Relaxed structures: I-42m V3S(110) on Fm-3m TiN(100)

3 cells of V3S(110) on 10 of TiN(100), with [1-1-3] along [01-2]; the film is strained by +0.9% and −1.3% in the plane and +0.5% along its normal. The learned potential PET-MAD placed the film on the substrate, for up to three pairs of terminations. DFT then relaxed up to 6 Å on each side of the interface, with the rest of the substrate held and the rest of the film rigid, and the same atoms of each slab alone.

The interface (60 N, 24 S, 60 Ti and 72 V atoms), relaxed in r2SCAN+rVV10:
216
Lattice="2.9929 8.9787 0 -8.9787 2.9929 0 0 0 38.4" pbc="T T F"
N -8.977 2.992 7.126
N -5.984 2.992 7.126
N -2.991 2.992 7.126
N 0.001 2.992 7.126
N -5.984 5.985 7.126
N -2.991 5.985 7.126
N 0.001 5.985 7.126
N -5.984 8.978 7.126
N -2.991 8.978 7.126
N 0.001 8.978 7.126
Ti -1.496 1.494 7.308
Ti -7.482 4.487 7.308
Ti -4.489 4.487 7.308
Ti -1.496 4.487 7.308
Ti 1.497 4.487 7.308
Ti -4.489 7.48 7.308
Ti -1.496 7.48 7.308
Ti 1.497 7.48 7.308
Ti -4.489 10.473 7.308
Ti -1.496 10.473 7.308
N -1.497 1.495 9.289
Ti -5.988 2.991 9.309
Ti -2.995 2.991 9.309
Ti -0.002 2.991 9.309
N -7.482 4.488 9.289
N -4.49 4.488 9.289
N -1.497 4.488 9.289
N 1.496 4.488 9.289
Ti -5.988 5.984 9.309
Ti -2.995 5.984 9.309
Ti -0.002 5.984 9.309
N -4.49 7.48 9.289
N -1.497 7.481 9.289
N 1.496 7.481 9.289
Ti -5.988 8.977 9.309
Ti -2.995 8.977 9.309
Ti -0.002 8.977 9.309
Ti 2.991 8.977 9.309
N -4.49 10.473 9.289
N -1.497 10.473 9.289
Ti -1.499 1.496 11.389
N -5.986 2.992 11.419
N -2.993 2.992 11.419
N 0 2.992 11.419
Ti -7.485 4.489 11.389
Ti -4.492 4.489 11.389
Ti -1.499 4.489 11.389
Ti 1.494 4.489 11.389
N -5.986 5.984 11.419
N -2.993 5.984 11.419
N 0 5.984 11.419
Ti -4.492 7.482 11.389
Ti -1.499 7.482 11.389
Ti 1.494 7.482 11.389
N -5.986 8.977 11.419
N -2.993 8.977 11.419
N 0 8.977 11.419
N 2.992 8.977 11.419
Ti -4.492 10.475 11.389
Ti -1.499 10.475 11.389
Ti 0.002 0.012 13.514
N -4.5 1.5 13.492
N -1.494 1.502 13.475
Ti -5.993 3.01 13.516
Ti -2.995 3.001 13.526
Ti 0.015 3.001 13.522
N -7.482 4.498 13.529
N -4.5 4.49 13.522
N -1.497 4.487 13.51
Ti -5.997 5.989 13.521
Ti -3.004 5.973 13.516
Ti 0.005 5.97 13.525
N -7.476 7.484 13.519
N -4.492 7.475 13.516
N -1.501 7.476 13.468
N 1.496 7.485 13.488
Ti -5.995 8.975 13.544
Ti -3.003 8.976 13.515
Ti -0.004 8.978 13.51
N -4.497 10.482 13.511
Ti -1.511 7.444 15.537
N -0.007 0.02 15.619
Ti -1.488 1.51 15.558
N -3.007 2.988 15.592
N -2.991 5.966 15.648
N 0.006 5.976 15.648
Ti -7.449 7.486 15.647
Ti 1.498 7.5 15.574
N -5.981 8.986 15.643
N -3.013 8.979 15.574
N -0.014 8.976 15.568
Ti -1.539 10.484 15.593
N -6.003 2.995 15.651
N 0.018 3.005 15.657
Ti -7.465 4.51 15.704
Ti -4.494 4.485 15.673
Ti -1.493 4.473 15.664
N -5.971 5.989 15.677
Ti -4.492 7.468 15.661
Ti -4.519 10.496 15.66
N -1.533 1.514 17.63
Ti -3.013 2.866 17.59
N -1.493 7.451 17.596
Ti -2.952 8.917 17.585
Ti -0.091 8.969 17.565
Ti -0.144 0.116 17.695
Ti 0.044 3.011 17.746
Ti 0.02 6.054 17.68
N 1.426 7.545 17.729
Ti -5.988 9.037 17.688
Ti -6.041 2.926 17.76
N -4.463 4.413 17.772
N -1.498 4.414 17.753
N -7.45 4.538 17.794
Ti -5.881 6.002 17.802
Ti -2.901 5.957 17.774
N -7.406 7.518 17.811
N -4.395 7.494 17.779
N -1.56 10.406 17.763
N -4.576 10.532 17.755
V -5.148 10.976 19.645
V -4.308 3.923 19.723
V -1.728 4.021 19.693
V -7.217 4.594 19.793
V -3.943 7.731 19.775
V -6.672 7.49 19.944
V -1.934 9.913 19.864
V 0.761 8.483 20.087
S -2.85 1.952 20.306
S 0.35 3.444 20.392
V -0.141 5.881 20.432
S 2.072 6.69 20.429
S -5.226 5.86 20.502
S -1.556 7.728 20.487
S -6.182 2.716 20.599
V -0.68 1.465 21.031
V -2.818 5.772 21.009
V -4.693 9.517 21.332
V -0.182 9.518 22.244
V -2.906 3.212 22.308
V -5.204 4.5 22.344
V -7.407 5.894 22.301
V 2.09 8.125 22.32
V -7.675 3.231 22.363
V -0.767 4.264 22.384
V 1.814 5.457 22.428
V -0.439 6.9 22.44
V -4.925 7.153 22.402
V -2.676 8.314 22.416
V -5.317 1.878 22.515
V -0.786 1.628 23.54
V -2.785 5.612 23.568
V -4.769 9.61 23.683
S -3.055 1.808 24.213
S -6.575 2.541 24.332
S 0.426 3.522 24.261
S -5.016 5.783 24.296
S 1.933 6.797 24.294
S -1.612 7.495 24.347
V -4.442 3.598 24.737
V -7.153 4.741 24.716
V -6.452 7.563 24.739
V 0.539 8.596 24.715
V -0.166 5.717 24.757
V -2.143 9.726 24.756
V -1.8 3.629 25.034
V -3.795 7.62 25.034
V -5.79 11.61 25.034
V -0.801 1.633 26.376
V -2.796 5.624 26.376
V -4.791 9.614 26.376
V -6.167 2.739 26.648
V 0.816 3.736 26.648
V -1.179 7.727 26.648
V -3.455 1.574 26.651
V -5.45 5.565 26.651
V 1.533 6.562 26.651
S -4.008 3.781 27.053
S -7.584 4.508 27.067
S -0.601 5.505 27.067
S -6.003 7.772 27.053
S 0.98 8.769 27.053
S -2.596 9.496 27.067
V -1.775 3.577 27.781
V -3.77 7.567 27.781
V -5.766 11.558 27.781
V -1.954 1.109 29.01
V 0.287 2.234 29.018
V -4.195 2.558 28.999
V -6.513 3.896 29.011
V 0.47 4.893 29.011
V -3.949 5.099 29.01
V -1.708 6.225 29.018
V -6.19 6.549 28.999
V 0.793 7.546 28.999
V -1.525 8.884 29.011
V -5.945 9.09 29.01
V -3.703 10.215 29.018
V -1.808 3.614 30.269
V -3.803 7.605 30.269
V -5.798 11.595 30.269
V -3.507 1.511 31.054
V -6.086 2.718 31.058
V 0.897 3.716 31.058
V -5.503 5.502 31.054
V 1.481 6.499 31.054
V -1.098 7.706 31.058
S -3.976 3.749 31.243
S -7.598 4.435 31.243
S -0.614 5.433 31.243
S -5.972 7.739 31.243
S 1.012 8.737 31.243
S -2.61 9.423 31.243
V -0.901 1.798 31.365
V -2.896 5.788 31.365
V -4.891 9.779 31.365

The strained slab of I-42m V3S(110) alone (24 S and 72 V atoms), relaxed in r2SCAN+rVV10:
96
Lattice="2.9929 8.9787 0 -8.9787 2.9929 0 0 0 25.6" pbc="T T F"
V -1.938 3.802 7.17
V -3.934 7.793 7.17
V -5.929 11.783 7.171
S -3.052 1.799 7.268
S -6.651 2.495 7.268
S 0.333 3.492 7.268
V -4.584 3.559 7.314
V -7.139 4.776 7.313
S -5.048 5.789 7.268
V -0.156 5.774 7.313
S 1.936 6.787 7.268
V -6.579 7.549 7.314
S -1.663 7.483 7.268
V 0.404 8.547 7.313
V -2.151 9.764 7.313
V -0.869 1.664 8.178
V -2.864 5.655 8.178
V -4.859 9.645 8.177
V -5.535 1.887 9.441
V -5.232 4.534 9.442
V 1.752 5.531 9.442
V -7.531 5.878 9.441
V -0.547 6.875 9.441
V -0.243 9.521 9.442
V -2.999 3.161 9.457
V -7.771 3.269 9.458
V -0.788 4.267 9.458
V -4.994 7.151 9.457
V 1.989 8.149 9.457
V -2.783 8.257 9.458
V -0.838 1.61 10.683
V -2.834 5.601 10.683
V -4.829 9.591 10.683
S -3.069 1.795 11.391
S -6.633 2.511 11.39
S 0.351 3.508 11.39
S -5.065 5.785 11.391
S 1.919 6.783 11.391
S -1.644 7.499 11.39
V -4.507 3.573 11.837
V -7.197 4.726 11.84
V -0.213 5.723 11.84
V -6.502 7.563 11.837
V 0.481 8.561 11.837
V -2.208 9.714 11.84
V -1.845 3.625 12.135
V -3.84 7.615 12.135
V -5.836 11.606 12.135
V -0.847 1.629 13.476
V -2.842 5.619 13.476
V -4.837 9.61 13.476
V -6.213 2.734 13.748
V 0.77 3.732 13.748
V -1.225 7.722 13.748
V -3.501 1.57 13.752
V -5.496 5.56 13.752
V 1.487 6.558 13.752
S -4.053 3.777 14.153
S -7.63 4.503 14.167
S -0.646 5.501 14.167
S -6.049 7.767 14.153
S 0.935 8.765 14.153
S -2.642 9.492 14.167
V -1.821 3.572 14.881
V -3.816 7.563 14.881
V -5.811 11.554 14.881
V -2 1.104 16.11
V 0.242 2.23 16.119
V -4.241 2.554 16.099
V -6.559 3.891 16.111
V 0.425 4.889 16.111
V -3.995 5.095 16.11
V -1.754 6.22 16.119
V -6.236 6.544 16.099
V 0.747 7.542 16.099
V -1.571 8.879 16.111
V -5.991 9.085 16.11
V -3.749 10.211 16.119
V -1.853 3.61 17.37
V -3.848 7.6 17.37
V -5.844 11.591 17.37
V -3.553 1.507 18.154
V -6.132 2.714 18.158
V 0.852 3.711 18.158
V -5.548 5.497 18.154
V 1.435 6.495 18.154
V -1.144 7.702 18.158
S -4.022 3.744 18.343
S -7.644 4.431 18.344
S -0.66 5.428 18.344
S -6.017 7.735 18.343
S 0.966 8.733 18.343
S -2.655 9.419 18.344
V -0.947 1.793 18.465
V -2.942 5.784 18.465
V -4.937 9.774 18.465
